Relaxed structures from a DFT study of the gas-phase reaction Zr(N(CH3)2)4 + SiH(NH2)3 → ZrH(N(CH3)2)3 + Si(NH2)3(N(CH3)2); second reactant: a molecular model of a hydride on nitride, surface modeled: silicon nitride

They can include metastable forms and fragments. Learned potentials proposed many of the starting structures.

A free molecule (6 C, 19 H, 3 N and 1 Zr atoms, singlet), relaxed in ωB97X-D3(BJ):
29
pbc="F F F"
Zr 0.273 0.01 0.578
C -1.217 2.418 1.068
H -0.849 3.304 1.618
H -2.173 2.689 0.578
H -1.448 1.648 1.831
N -0.237 1.916 0.12
C 0.138 2.873 -0.894
H -0.732 3.187 -1.503
H 0.882 2.434 -1.577
H 0.579 3.789 -0.452
C -0.958 -2.546 1.03
H 0.143 -2.61 1.148
H -1.243 -3.267 0.239
H -1.397 -2.893 1.985
N -1.356 -1.187 0.705
C -2.783 -1.016 0.56
H -3.19 -1.648 -0.254
H -3.018 0.033 0.317
H -3.326 -1.281 1.488
C 2.794 0.152 -0.789
H 2.948 0.563 -1.806
H 2.665 1.015 -0.105
H 3.727 -0.356 -0.48
N 1.641 -0.728 -0.721
C 1.744 -1.893 -1.568
H 2.622 -2.516 -1.306
H 1.844 -1.614 -2.636
H 0.843 -2.517 -1.47
H 1.085 0.041 2.296

The products' complex (8 C, 31 H, 7 N, 1 Si and 1 Zr atoms, singlet), relaxed in ωB97X-D3(BJ):
48
pbc="F F F"
Zr -0.276 0.303 -0.243
C -1.967 2.493 -1.26
H -1.593 3.368 -1.83
H -3.009 2.715 -0.951
H -2.015 1.647 -1.966
N -1.113 2.181 -0.129
C -1.033 3.284 0.799
H -0.393 3.024 1.655
H -2.032 3.571 1.189
H -0.605 4.193 0.326
C -2.39 -2.117 -0.431
H -2.181 -2.184 0.646
H -2.182 -3.116 -0.868
H -3.479 -1.936 -0.547
N -1.599 -1.084 -1.059
C -1.872 -1.035 -2.486
H -1.259 -0.265 -2.979
H -1.646 -2.002 -2.981
H -2.936 -0.803 -2.695
C 1.014 -2.563 0.648
H 1.212 -2.79 -0.412
H -0.016 -2.851 0.883
H 1.688 -3.183 1.265
N 1.216 -1.133 0.9
C 2.617 -0.763 0.659
H 2.911 -1.016 -0.37
H 2.747 0.319 0.796
H 3.292 -1.289 1.358
C 1.51 -0.459 -2.639
H 1.096 -1.423 -2.299
H 2.617 -0.537 -2.608
H 1.227 -0.342 -3.706
N 1.01 0.629 -1.827
C 1.531 1.909 -2.259
H 1.278 2.119 -3.319
H 1.11 2.718 -1.643
H 2.636 1.956 -2.176
N 0.314 -1.87 3.358
H -0.178 -1.769 4.237
H 1.123 -2.455 3.512
Si 0.53 -0.386 2.41
H 0.669 1.009 1.415
N 1.48 0.552 3.487
H 1.767 0.206 4.387
H 1.788 1.488 3.287
N -1.187 -0.166 2.013
H -1.827 -0.893 2.298
H -1.595 0.748 2.158

The reactants' complex (8 C, 31 H, 7 N, 1 Si and 1 Zr atoms, singlet), relaxed in ωB97X-D3(BJ):
48
pbc="F F F"
Zr 0.263 -0.093 -0.351
C 2.357 -0.099 1.941
H 2.166 -1.166 1.747
H 3.424 0.092 1.703
H 2.234 0.077 3.031
N 1.468 0.727 1.148
C 1.751 2.136 1.314
H 2.819 2.368 1.127
H 1.509 2.505 2.332
H 1.17 2.744 0.599
C -0.056 2.305 -2.434
H 0.754 2.598 -3.133
H -1.009 2.649 -2.89
H 0.099 2.89 -1.512
N -0.048 0.887 -2.162
C -0.116 0.106 -3.381
H -0.072 -0.971 -3.153
H -1.054 0.293 -3.944
H 0.727 0.329 -4.067
C 2.878 -0.988 -1.493
H 3.744 -1.425 -0.954
H 2.926 0.106 -1.351
H 3.029 -1.184 -2.575
N 1.615 -1.51 -1.014
C 1.509 -2.936 -1.192
H 0.536 -3.295 -0.827
H 2.303 -3.487 -0.644
H 1.599 -3.232 -2.26
C -1.072 -2.288 1.393
H -0.207 -1.993 2.01
H -1.976 -2.193 2.029
H -0.953 -3.362 1.145
N -1.152 -1.466 0.209
C -2.225 -1.852 -0.68
H -2.226 -1.214 -1.581
H -3.22 -1.751 -0.203
H -2.126 -2.904 -1.019
N -1.072 0.855 2.952
H -1.237 0.612 3.914
H -0.146 0.627 2.608
Si -2.326 1.111 1.837
H -3.199 0.01 1.373
N -1.435 1.642 0.403
H -1.009 2.554 0.532
H -2.005 1.692 -0.436
N -3.419 2.221 2.541
H -4.397 2.244 2.301
H -3.123 3.029 3.066
